Relaxed structures from a DFT study of interstitial H near the interface of HfO2/SiO2 on Si(001)

They can include metastable forms and reference structures, such as a clean host or a free molecule. Learned potentials proposed many of the starting structures, and made any amorphous part.

A periodic cell (H5Hf33O130Si122, net moment 1 μB), relaxed in r2SCAN:
290
Lattice="10.8885 0 0 0 10.8885 0 1.0762 -0.3654 37.9438" pbc="T T T"
O 2.816 2.801 0.118
O 8.274 8.184 0.157
Si 9.432 9.325 0.221
Si 4.007 3.914 0.254
Si 1.565 1.792 0.398
Si 1.973 7.102 0.352
Si 4.058 9.449 0.36
Si 7.487 1.857 0.539
Si 7.17 7.029 0.457
Si 9.151 3.643 0.56
Si 0.207 8.208 1.502
Si 2.797 0.113 1.574
Si 5.646 2.843 1.614
Si 8.463 0.084 1.677
Si 3.008 5.529 1.69
Si 5.592 8.262 1.683
Si 0.067 2.835 1.814
Si 8.279 5.449 1.755
Si 4.233 1.448 2.93
Si 1.521 4.234 3.025
Si 9.744 6.866 2.953
Si 1.489 9.601 2.954
Si 6.987 9.647 2.985
Si 6.89 4.177 3.115
Si 4.31 6.884 3.088
Si 9.748 1.371 3.156
Si 5.587 0.101 4.332
Si 2.886 2.812 4.322
Si 8.352 8.245 4.304
Si 2.871 8.266 4.341
Si 0.218 0.024 4.449
Si 8.308 2.782 4.398
Si 0.173 5.567 4.393
Si 5.611 5.546 4.489
Si 6.928 1.443 5.729
Si 1.562 1.457 5.738
Si 4.202 4.161 5.742
Si 9.688 4.177 5.727
Si 1.518 6.928 5.733
Si 4.236 9.629 5.714
Si 9.672 9.579 5.729
Si 7.016 6.929 5.752
Si 2.901 0.107 7.11
Si 8.306 0.078 7.055
Si 5.583 2.814 7.081
Si 11.057 2.815 7.08
Si 2.86 5.55 7.074
Si 8.349 5.547 7.108
Si 11.025 8.245 7.095
Si 5.613 8.28 7.084
Si 9.652 1.455 8.407
Si 1.515 4.203 8.444
Si 6.936 4.191 8.423
Si 4.234 6.897 8.421
Si 1.482 9.628 8.419
Si 4.258 1.474 8.476
Si 9.698 6.898 8.494
Si 6.97 9.642 8.455
Si 2.853 8.264 9.746
Si 5.635 0.125 9.822
Si 10.986 0.084 9.765
Si 8.289 2.825 9.761
Si 2.905 2.88 9.8
Si 5.58 5.538 9.798
Si 11.062 5.536 9.843
Si 8.308 8.267 9.822
Si 1.489 1.482 11.02
Si 9.638 4.169 11.127
Si 4.231 9.616 11.072
Si 6.963 1.515 11.208
Si 4.258 4.218 11.242
Si 1.556 6.914 11.179
Si 6.925 6.896 11.155
Si 9.642 9.638 11.199
Si 2.883 0.162 12.321
Si 11.01 2.766 12.398
Si 8.289 5.537 12.499
Si 5.527 8.25 12.481
Si 11.061 8.275 12.502
Si 8.272 0.124 12.577
Si 5.627 2.867 12.637
Si 2.936 5.628 12.615
Si 1.451 4.179 13.704
Si 1.599 9.7 13.7
Si 4.159 1.445 13.821
Si 9.679 6.903 13.817
Si 6.664 9.785 13.774
Si 9.723 1.43 13.878
Si 6.989 4.26 14.033
Si 4.271 7.017 14.078
O 8.711 7.883 14.754
Si 2.543 2.615 15.017
Si 0.481 0.28 15.124
Si 10.848 5.315 15.066
Si 4.941 10.565 15.148
Si 8.69 3.059 15.178
Si 3.186 8.861 15.191
Si 5.994 5.987 15.379
O 1.478 1.5 15.573
O 9.77 4.205 15.682
Si 7.652 7.648 15.987
H 0.74 5.939 16.159
H 6.96 8.915 16.31
O 3.134 3.308 16.367
H 5.394 0.086 16.507
O 8.225 2.214 16.502
O 11.102 10.353 16.527
O 2.35 8.707 16.634
O 5.289 5.509 16.797
O 8.543 7.333 17.309
Si 1.125 9.392 17.485
Si 2.745 3.266 17.937
Si 7.979 2.675 18.036
O 6.652 3.599 17.957
O 1.229 3.832 18.141
O 10.984 8.288 18.072
Si 5.448 4.656 18.152
O 10.345 5.776 18.218
Si 9.766 7.264 18.351
O 2.815 1.756 18.502
O 9.385 3.339 18.543
O 3.986 4.095 18.603
O 1.805 10.214 18.71
Si 10.692 4.307 18.774
O 7.526 1.442 18.962
O 5.991 5.576 19.369
Si 2.106 0.711 19.507
O 9.09 7.554 19.812
O 0.668 1.366 19.932
O 6.808 9.994 20.009
Si 7.643 0.493 20.261
O 9.249 0.243 20.436
O 10.881 4.495 20.357
O 2.989 0.501 20.842
Si 6.453 5.144 20.863
Si 10.496 1.022 21.082
O 7.908 4.493 21.099
Hf 6.085 8.737 21.337
Si 9.265 7.912 21.372
O 5.35 4.104 21.478
O 6.461 6.603 21.59
O 7.171 1.151 21.653
O 3.307 5.702 21.687
O 10.394 8.935 21.681
Hf 9.767 4.394 21.907
O 4.228 8.166 21.894
O 10.069 2.349 21.984
O 2.901 3.084 22.15
Si 3.937 4.305 22.209
O 9.421 6.518 22.241
O 1.618 7.667 22.15
O 7.911 8.499 22.157
O 11.19 0.254 22.335
Si 3.076 7.138 22.383
O 5.483 10.206 22.584
Hf 3.177 0.994 22.757
O 11.339 4.767 23.201
Hf 0.776 9.199 23.158
O 2.673 9.911 23.289
Hf 7.616 6.58 23.423
Hf 6.636 0.798 23.538
O 4.94 1.879 23.568
O 1.66 1.779 23.772
O 3.882 4.525 23.872
O 6.506 4.939 23.858
Hf 10.496 1.49 23.988
O 8.899 4.798 24.029
O 8.46 1.917 24.052
O 3.394 7.151 24.06
O 5.919 7.557 24.104
Hf 4.498 9.149 24.149
Hf 1.89 3.786 24.219
O 11.524 7.785 24.677
O 10.69 10.544 24.743
Hf 10.47 6.001 24.762
O 8.778 7.422 24.845
O 6.264 10.107 24.906
Hf 5.068 5.859 25.016
O 3.755 0.286 25.086
Hf 7.538 3.544 25.055
O 11.043 3.014 25.287
O 1.415 5.436 25.507
O 6.605 1.624 25.554
Hf 4.566 2.145 25.713
O 2.755 2.972 25.944
O 5.616 3.956 25.972
Hf 2.198 7.276 26.038
O 3.749 8.731 26.046
O 6.736 6.224 26.345
O 3.795 5.979 26.536
O 8.633 9.738 26.544
O 9.835 5.96 26.642
Hf 8.328 7.553 26.824
Hf 10.553 10.379 26.809
Hf 6.855 10.614 26.772
O 1.482 0.733 26.866
O 8.026 3.719 26.942
O 1.314 9.081 26.886
Hf 3.051 10.437 26.919
O 9.947 1.409 27.05
Hf 0.971 2.673 27.191
O 4.712 0.874 27.371
O 6.514 8.79 27.57
Hf 6.539 4.884 27.923
O 10.003 7.921 28.041
O 1.984 6.874 28.095
O 7.286 1.1 28.21
O 10.416 3.871 28.224
O 2.26 3.764 28.348
Hf 8.905 2.453 28.398
O 4.922 3.665 28.504
Hf 3.416 5.434 28.525
O 8.056 6.14 28.573
Hf 9.988 5.815 28.768
O 5.254 6.37 28.871
O 2.8 9.689 28.883
O 10.647 10.303 28.888
Hf 0.867 8.479 28.992
Hf 5.612 1.853 29.216
O 0.942 1.832 29.359
O 7.321 3.432 29.419
Hf 5.774 8.314 29.4
O 5.424 10.471 29.68
O 3.74 1.487 29.912
O 11.098 6.906 30.127
Hf 2.365 2.943 30.223
O 9.3 1.853 30.296
O 2.913 5.092 30.404
O 7.396 8.198 30.367
Hf 3.618 10.347 30.537
Hf 10.913 0.46 30.602
O 9.549 4.648 30.737
O 4.413 8.455 30.902
O 0.941 9.338 30.897
O 5.858 2.481 31.247
Hf 7.938 3.224 31.406
O 1.954 0.841 31.614
O 1.056 3.665 31.669
Si 7.719 8.382 31.939
Si 10.581 4.489 31.961
O 3.501 3.357 32.085
O 7.069 4.91 32.062
Hf 11.172 7.845 32.141
O 9.178 7.811 32.198
O 9.887 0.067 32.292
O 2.398 7.193 32.266
O 7.471 9.925 32.328
Si 4.837 2.579 32.517
Hf 2.518 5.166 32.475
O 7.81 1.682 32.632
O 11.239 5.794 32.633
O 6.5 7.567 32.743
O 3.215 9.822 32.711
Si 8.413 0.225 32.932
O 4.267 1.098 32.898
O 4.719 5.924 32.947
Si 2.751 0.46 33.005
Hf 4.059 7.936 32.962
O 9.739 3.587 33.056
Si 6.37 5.917 33.081
O 5.444 3.313 33.84
O 11.195 8.726 33.914
O 1.918 0.773 34.316
O 2.425 5.198 34.436
O 7.18 5.822 34.492
O 8.25 0.062 34.557
Si 9.962 3.442 34.718
O 3.408 7.616 34.817
O 11.489 2.887 35.045
O 8.762 2.52 35.245
O 9.246 7.475 35.216
O 3.47 2.548 35.31
O 9.627 4.921 35.267
Si 10.74 8.155 35.344
Si 1.938 1.967 35.425
Si 5.096 2.808 35.366
Si 2.423 6.463 35.441
O 6.175 1.576 35.523
Si 8.475 6.069 35.453
Si 7.788 1.249 35.551
O 11.806 7 35.726
O 5.417 3.837 36.591
O 10.781 9.258 36.567
O 1.833 1.297 36.895
O 2.842 5.906 36.91
O 7.844 6.024 36.949
O 8.132 0.804 37.054
H 5.772 9.656 37.088
H 10.72 3.697 37.177
O 4.045 7.951 37.838

A periodic cell (H5Hf33O130Si122, net moment 1 μB), relaxed in r2SCAN:
290
Lattice="10.8885 0 0 0 10.8885 0 1.0762 -0.3654 37.9438" pbc="T T T"
O 2.83 2.742 0.115
O 8.289 8.125 0.164
Si 9.439 9.275 0.235
Si 4.014 3.862 0.263
Si 1.572 1.741 0.393
Si 1.978 7.049 0.353
Si 4.069 9.392 0.367
Si 7.491 1.803 0.54
Si 7.178 6.978 0.464
Si 9.157 3.584 0.565
Si 0.214 8.15 1.507
Si 2.8 0.055 1.572
Si 5.651 2.784 1.618
Si 8.461 0.027 1.681
Si 3.007 5.47 1.693
Si 5.599 8.203 1.691
Si 0.073 2.772 1.817
Si 8.283 5.388 1.757
Si 4.24 1.383 2.931
Si 1.529 4.167 3.029
Si 9.753 6.799 2.953
Si 1.499 9.538 2.957
Si 6.996 9.581 2.992
Si 6.899 4.112 3.119
Si 4.316 6.817 3.09
Si 9.755 1.304 3.158
Si 5.594 0.031 4.333
Si 2.892 2.742 4.324
Si 2.878 8.197 4.343
Si 8.361 8.171 4.306
Si 8.316 2.713 4.4
Si 0.179 5.496 4.394
Si 5.614 5.476 4.491
Si 0.223 10.841 4.451
Si 1.571 1.381 5.739
Si 6.939 1.368 5.73
Si 4.21 4.087 5.745
Si 9.698 4.102 5.729
Si 1.528 6.853 5.733
Si 9.682 9.499 5.731
Si 4.249 9.553 5.715
Si 7.025 6.85 5.754
Si 2.912 0.027 7.107
Si 8.315 -0.004 7.054
Si 5.589 2.734 7.08
Si 11.065 2.737 7.08
Si 2.866 5.473 7.078
Si 8.355 5.463 7.11
Si 5.624 8.201 7.085
Si 11.033 8.162 7.097
Si 9.669 1.364 8.404
Si 1.523 4.12 8.447
Si 6.95 4.095 8.425
Si 4.248 6.815 8.422
Si 1.501 9.54 8.414
Si 4.268 1.392 8.476
Si 9.705 6.811 8.493
Si 6.98 9.559 8.457
Si 2.867 8.18 9.749
Si 5.639 0.038 9.822
Si 11.013 -0.003 9.759
Si 8.297 2.715 9.762
Si 2.909 2.79 9.801
Si 5.594 5.446 9.79
Si 11.058 5.44 9.845
Si 8.324 8.185 9.822
Si 1.503 1.391 11.036
Si 9.636 4.056 11.127
Si 6.933 6.811 11.14
Si 4.229 9.545 11.08
Si 6.977 1.406 11.218
Si 4.272 4.12 11.232
Si 1.558 6.824 11.165
Si 9.672 9.558 11.191
Si 2.898 0.089 12.36
Si 11.004 2.651 12.413
Si 8.294 5.441 12.476
Si 5.537 8.173 12.456
Si 11.085 8.197 12.496
Si 8.3 0.015 12.586
Si 5.634 2.761 12.628
Si 2.923 5.515 12.584
Si 1.461 4.054 13.697
Si 1.623 9.603 13.732
Si 9.682 6.822 13.775
Si 6.838 9.533 13.841
Si 4.211 1.338 13.878
Si 9.741 1.309 13.931
Si 6.998 4.15 13.999
Si 4.244 6.922 14.011
Si 10.861 5.239 15.026
Si 8.134 8.022 15.022
Si 2.56 2.52 15.056
Si 5.066 10.419 15.138
Si 0.523 0.157 15.19
Si 8.698 2.987 15.174
Si 3.275 8.781 15.171
Si 5.919 5.857 15.286
O 1.528 1.376 15.638
O 9.793 4.129 15.655
O 7.103 6.917 15.694
H 0.752 5.89 16.103
O 3.053 3.342 16.374
H 5.454 -0.083 16.526
O 8.183 2.216 16.524
O 11.195 10.19 16.611
O 5.249 5.473 16.723
O 2.536 8.666 16.67
H 9.401 9.117 17.055
O 9.034 8.259 17.314
Si 1.379 9.373 17.572
Si 2.647 3.432 17.938
Si 7.904 2.731 18.032
O 6.514 3.559 17.955
O 1.118 4.002 18.09
Si 5.386 4.705 18.126
O 10.129 5.945 18.057
Si 9.976 7.506 18.424
O 0.524 8.259 18.391
O 9.274 3.495 18.502
O 2.778 1.968 18.588
O 3.874 4.296 18.582
Si 10.559 4.499 18.682
O 2.08 10.34 18.656
O 7.54 1.5 18.994
O 6.005 5.612 19.321
Si 2.167 0.819 19.524
O 9.185 7.641 19.843
O 0.657 1.319 19.894
O 6.793 10.053 20.021
Si 7.635 0.544 20.284
O 10.77 4.726 20.26
O 9.237 0.271 20.464
Si 6.435 5.201 20.833
O 3.029 0.611 20.869
Si 10.5 1.053 21.075
O 7.886 4.557 21.115
Hf 6.066 8.793 21.339
O 5.32 4.17 21.444
Si 9.271 7.981 21.412
O 6.438 6.659 21.56
O 7.164 1.206 21.672
O 3.278 5.768 21.683
O 10.364 9.026 21.762
O 10.095 2.42 21.93
Hf 9.765 4.461 21.874
O 4.209 8.226 21.892
O 2.888 3.15 22.168
Si 3.921 4.375 22.201
O 1.597 7.737 22.161
O 7.891 8.541 22.158
O 11.206 0.326 22.342
O 9.426 6.579 22.261
Si 3.056 7.202 22.385
O 5.473 10.262 22.597
Hf 3.193 1.056 22.79
O 11.334 4.805 23.18
Hf 0.781 9.269 23.195
O 2.681 9.973 23.3
Hf 7.602 6.616 23.406
Hf 6.635 0.844 23.554
O 4.948 1.944 23.592
O 1.665 1.833 23.788
O 3.878 4.598 23.862
O 6.496 4.981 23.851
Hf 10.499 1.556 23.976
O 8.465 1.97 24.037
O 8.893 4.84 24.01
O 3.381 7.214 24.062
O 5.91 7.599 24.094
Hf 1.894 3.842 24.215
Hf 4.495 9.198 24.159
Hf 10.459 6.048 24.746
O 11.51 7.841 24.692
O 10.692 10.616 24.747
O 8.758 7.455 24.837
O 6.269 10.144 24.914
Hf 7.54 3.591 25.047
Hf 5.066 5.908 25.016
O 3.766 0.334 25.099
O 11.042 3.069 25.286
O 1.409 5.489 25.489
O 6.618 1.664 25.564
Hf 4.575 2.19 25.741
O 2.762 3.023 25.938
O 5.62 4.001 25.966
Hf 2.193 7.319 26.04
O 3.752 8.772 26.055
O 6.733 6.261 26.344
O 3.786 6.016 26.531
O 8.644 9.771 26.544
O 9.833 5.997 26.629
Hf 6.864 -0.245 26.78
Hf 8.329 7.584 26.82
Hf 10.559 10.424 26.811
O 1.493 0.775 26.868
O 8.029 3.753 26.937
O 1.316 9.122 26.892
Hf 3.058 10.474 26.934
O 9.955 1.452 27.053
Hf 0.971 2.712 27.184
O 4.725 0.9 27.382
O 6.526 8.818 27.573
Hf 6.539 4.911 27.917
O 10.003 7.944 28.047
O 1.982 6.906 28.095
O 7.298 1.13 28.215
O 10.421 3.908 28.221
O 2.263 3.792 28.344
Hf 8.909 2.491 28.402
O 4.927 3.678 28.486
Hf 3.412 5.465 28.519
O 8.055 6.166 28.567
Hf 9.988 5.847 28.766
O 5.253 6.391 28.864
O 2.8 9.72 28.892
O 10.647 10.334 28.886
Hf 0.863 8.508 28.997
Hf 5.621 1.879 29.219
O 0.943 1.861 29.357
O 7.321 3.46 29.42
Hf 5.78 8.331 29.4
O 5.436 10.488 29.68
O 3.748 1.507 29.909
O 11.1 6.927 30.128
Hf 2.371 2.964 30.217
O 9.303 1.88 30.296
O 2.924 5.11 30.399
O 7.397 8.195 30.371
Hf 3.634 10.368 30.541
Hf 10.917 0.485 30.602
O 9.549 4.668 30.74
O 4.421 8.471 30.903
O 0.927 9.358 30.901
O 5.861 2.501 31.249
Hf 7.941 3.241 31.41
O 1.957 0.855 31.609
O 1.06 3.684 31.661
Si 7.719 8.392 31.942
Si 10.583 4.503 31.96
O 3.504 3.371 32.083
O 7.071 4.927 32.064
Hf 11.17 7.86 32.146
O 9.178 7.826 32.205
O 9.888 0.084 32.286
O 2.398 7.209 32.264
O 7.47 9.941 32.309
Si 4.837 2.592 32.517
Hf 2.518 5.18 32.468
O 7.81 1.695 32.63
O 11.239 5.808 32.634
O 3.215 9.832 32.709
O 6.502 7.583 32.755
Si 8.412 0.235 32.922
O 4.268 1.106 32.886
O 4.721 5.937 32.943
Si 2.751 0.469 33
Hf 4.058 7.947 32.967
O 9.747 3.591 33.054
Si 6.371 5.93 33.084
O 5.443 3.315 33.845
O 11.193 8.725 33.926
O 1.916 0.772 34.31
O 2.431 5.191 34.427
O 8.251 0.055 34.544
O 7.179 5.822 34.495
Si 9.967 3.434 34.717
O 3.409 7.608 34.82
O 11.494 2.881 35.047
O 8.77 2.507 35.242
O 9.247 7.463 35.223
O 3.473 2.537 35.312
O 9.628 4.91 35.268
Si 1.941 1.958 35.427
Si 5.1 2.796 35.368
Si 2.427 6.448 35.44
Si 10.741 8.139 35.351
Si 7.793 1.237 35.546
O 6.18 1.564 35.514
Si 8.475 6.056 35.457
O 11.809 6.982 35.722
O 5.422 3.81 36.604
O 10.784 9.229 36.584
O 1.837 1.272 36.889
O 2.842 5.871 36.902
O 8.136 0.774 37.044
O 7.844 5.992 36.95
H 5.788 9.597 37.096
H 10.72 3.638 37.18
O 4.058 7.892 37.844

A periodic cell (H5Hf33O130Si122, charge -1), relaxed in HSE06:
290
Lattice="10.8885 0 0 0 10.8885 0 1.0762 -0.3654 37.9438" pbc="T T T"
O 2.837 2.727 0.144
O 8.298 8.117 0.194
Si 4.016 3.847 0.292
Si 9.446 9.264 0.263
Si 1.581 1.727 0.424
Si 1.986 7.052 0.375
Si 4.078 9.391 0.416
Si 7.183 6.976 0.494
Si 7.49 1.797 0.579
Si 9.153 3.572 0.615
Si 0.221 8.144 1.539
Si 2.806 0.051 1.617
Si 8.464 0.015 1.709
Si 5.651 2.778 1.657
Si 3.008 5.463 1.712
Si 5.608 8.196 1.731
Si 0.081 2.761 1.846
Si 8.284 5.386 1.793
Si 4.245 1.379 2.973
Si 9.759 6.795 2.987
Si 1.502 9.532 2.993
Si 7.006 9.574 3.033
Si 1.535 4.161 3.057
Si 4.319 6.806 3.119
Si 9.76 1.294 3.185
Si 6.901 4.108 3.153
Si 8.372 8.167 4.348
Si 5.602 0.027 4.37
Si 2.898 2.741 4.361
Si 8.323 2.708 4.425
Si 0.186 5.49 4.425
Si 2.885 8.19 4.373
Si 5.618 5.471 4.524
Si 0.227 10.836 4.485
Si 4.254 9.547 5.747
Si 1.576 1.378 5.771
Si 6.948 1.366 5.763
Si 4.217 4.085 5.782
Si 9.704 4.095 5.758
Si 1.535 6.849 5.764
Si 7.03 6.844 5.788
Si 9.694 9.499 5.774
Si 2.918 0.024 7.139
Si 8.323 -0.002 7.091
Si 5.6 2.733 7.113
Si 11.071 2.731 7.113
Si 2.876 5.473 7.11
Si 8.363 5.456 7.142
Si 5.631 8.198 7.117
Si 11.05 8.16 7.135
Si 9.678 1.363 8.445
Si 4.277 1.389 8.503
Si 1.529 4.119 8.472
Si 6.962 4.09 8.464
Si 4.258 6.814 8.458
Si 9.71 6.812 8.521
Si 1.518 9.537 8.459
Si 6.988 9.557 8.489
Si 11.01 -0.018 9.799
Si 8.308 2.713 9.81
Si 2.918 2.79 9.821
Si 5.611 5.451 9.824
Si 2.896 8.185 9.798
Si 5.65 0.04 9.851
Si 11.07 5.447 9.865
Si 8.329 8.183 9.856
Si 1.511 1.385 11.044
Si 4.274 9.541 11.137
Si 4.285 4.12 11.248
Si 9.645 4.082 11.154
Si 1.56 6.835 11.189
Si 6.938 6.82 11.187
Si 9.666 9.547 11.244
Si 6.994 1.383 11.259
Si 2.902 0.081 12.373
Si 11.01 2.655 12.408
Si 8.314 5.466 12.52
Si 5.591 8.199 12.548
Si 11.067 8.167 12.544
Si 5.65 2.76 12.639
Si 2.944 5.535 12.585
Si 8.265 -0.035 12.658
Si 1.487 4.062 13.663
Si 1.602 9.605 13.734
Si 4.23 1.324 13.87
Si 9.735 1.312 13.903
Si 9.658 6.837 13.876
Si 6.996 4.17 14.004
Si 4.246 6.933 14.034
Si 6.915 9.446 14.042
Si 2.582 2.53 15.002
Si 10.881 5.214 14.999
Si 8.704 2.987 15.142
Si 5.056 10.407 15.143
Si 0.501 0.186 15.165
Si 3.246 8.79 15.178
Si 5.959 5.909 15.295
H 9.36 9.302 15.252
Si 8.395 8.099 15.426
O 1.514 1.422 15.536
O 9.821 4.097 15.627
O 7.129 6.942 15.663
H 0.785 5.827 16.09
O 3.061 3.319 16.348
H 5.354 -0.053 16.541
O 8.18 2.218 16.493
O 11.251 10.341 16.631
O 5.243 5.478 16.71
O 2.489 8.674 16.668
O 8.832 7.989 17.074
Si 1.305 9.383 17.54
Si 2.645 3.381 17.901
O 6.539 3.579 17.936
Si 7.913 2.732 17.994
O 10.137 5.914 18.05
O 1.131 3.973 18.083
Si 5.378 4.687 18.09
Si 9.814 7.495 18.218
O 11.238 8.279 18.234
O 2.734 1.903 18.538
O 9.287 3.467 18.488
O 3.886 4.218 18.558
Si 10.569 4.481 18.648
O 2.016 10.251 18.722
O 7.522 1.515 18.968
O 5.956 5.591 19.313
Si 2.122 0.775 19.497
O 9.086 7.71 19.697
O 0.626 1.3 19.891
O 6.735 10.083 19.989
Si 7.594 0.56 20.248
O 10.768 4.681 20.237
O 9.187 0.272 20.461
Si 6.398 5.192 20.812
O 2.99 0.627 20.853
Si 10.456 1.046 21.053
O 7.845 4.553 21.112
Si 9.236 7.976 21.271
Hf 6.042 8.793 21.282
O 5.296 4.165 21.453
O 6.387 6.654 21.534
O 7.121 1.217 21.642
O 3.273 5.779 21.685
O 10.352 8.971 21.698
Hf 9.742 4.466 21.824
O 10.071 2.412 21.919
O 4.196 8.243 21.916
O 9.369 6.572 22.136
O 7.869 8.533 22.068
O 2.86 3.174 22.183
Si 3.905 4.386 22.205
O 1.592 7.737 22.155
O 11.134 0.303 22.33
Si 3.047 7.209 22.384
O 5.48 10.245 22.578
Hf 3.149 1.061 22.759
O 11.294 4.811 23.168
Hf 0.742 9.261 23.15
Hf 7.591 6.624 23.341
O 2.646 9.984 23.287
Hf 6.608 0.854 23.518
O 4.909 1.93 23.568
O 1.618 1.842 23.748
Hf 10.468 1.561 23.945
O 3.861 4.608 23.863
O 6.484 5.001 23.851
O 8.434 1.988 24.021
O 8.87 4.865 23.98
O 3.367 7.22 24.059
O 5.902 7.601 24.083
Hf 4.482 9.198 24.124
Hf 1.865 3.848 24.192
Hf 10.439 6.051 24.727
O 11.487 7.846 24.672
O 10.666 10.629 24.737
O 8.738 7.447 24.8
O 6.243 10.164 24.901
Hf 7.522 3.61 25.033
Hf 5.059 5.92 25.01
O 3.735 0.343 25.097
O 11.023 3.069 25.272
O 6.589 1.684 25.531
O 1.387 5.499 25.468
Hf 4.551 2.192 25.707
O 2.734 3.023 25.911
O 5.603 4.012 25.962
Hf 2.175 7.328 26.019
O 3.726 8.784 26.03
O 6.712 6.277 26.353
O 3.767 6.032 26.524
O 8.631 9.776 26.528
O 9.806 6.009 26.613
Hf 6.853 -0.231 26.755
Hf 8.318 7.586 26.791
Hf 10.55 10.44 26.792
O 1.477 0.782 26.871
O 8.002 3.761 26.931
O 1.3 9.132 26.884
Hf 3.044 10.48 26.918
O 9.946 1.463 27.059
Hf 0.954 2.719 27.166
O 4.708 0.921 27.366
O 6.518 8.844 27.572
Hf 6.524 4.924 27.913
O 9.991 7.942 28.031
O 1.958 6.912 28.078
O 7.275 1.148 28.193
O 10.402 3.92 28.212
O 2.25 3.796 28.332
Hf 8.889 2.505 28.392
O 4.917 3.702 28.5
Hf 3.394 5.476 28.505
O 8.044 6.177 28.559
Hf 9.975 5.865 28.748
O 5.229 6.414 28.859
O 2.791 9.723 28.887
O 10.637 10.336 28.874
Hf 0.847 8.518 28.982
Hf 5.604 1.888 29.209
O 0.931 1.875 29.37
O 7.308 3.466 29.423
Hf 5.774 8.352 29.396
O 5.415 10.504 29.668
O 3.736 1.519 29.909
O 11.08 6.941 30.118
Hf 2.363 2.981 30.211
O 9.279 1.875 30.281
O 2.899 5.116 30.387
O 7.383 8.226 30.379
Hf 3.618 10.381 30.537
Hf 10.901 0.49 30.589
O 9.55 4.65 30.765
O 4.426 8.498 30.909
O 0.911 9.363 30.89
O 5.861 2.497 31.256
Hf 7.936 3.245 31.409
O 1.949 0.85 31.612
O 1.071 3.69 31.674
Si 7.722 8.41 31.944
Si 10.591 4.498 31.979
O 3.517 3.393 32.068
O 7.076 4.925 32.091
Hf 11.169 7.867 32.144
O 9.18 7.844 32.193
O 9.887 0.097 32.284
O 2.407 7.22 32.264
O 7.477 9.952 32.331
Si 4.833 2.6 32.52
Hf 2.524 5.193 32.466
O 7.825 1.707 32.636
O 11.25 5.816 32.621
O 3.215 9.844 32.711
O 6.518 7.591 32.761
Si 8.421 0.249 32.935
O 4.25 1.121 32.883
Si 2.742 0.477 33.003
O 4.739 5.959 32.952
Hf 4.064 7.96 32.968
O 9.781 3.596 33.091
Si 6.386 5.943 33.1
O 5.428 3.308 33.859
O 11.18 8.717 33.934
O 1.915 0.782 34.316
O 2.446 5.217 34.424
O 7.189 5.841 34.512
O 8.266 0.071 34.555
Si 9.986 3.437 34.751
O 3.422 7.628 34.821
O 11.509 2.882 35.092
O 9.259 7.456 35.245
O 3.481 2.521 35.334
O 8.791 2.505 35.261
O 9.627 4.907 35.3
Si 5.105 2.785 35.386
Si 2.447 6.467 35.445
Si 10.749 8.139 35.367
O 6.198 1.566 35.515
Si 1.951 1.946 35.456
Si 8.48 6.059 35.486
Si 7.81 1.243 35.567
O 11.828 6.992 35.722
O 5.425 3.786 36.629
O 10.791 9.215 36.608
O 1.858 1.249 36.91
O 2.859 5.899 36.907
O 7.847 6.001 36.975
O 8.14 0.792 37.068
H 5.795 9.598 37.145
H 10.698 3.616 37.22
O 4.067 7.898 37.885
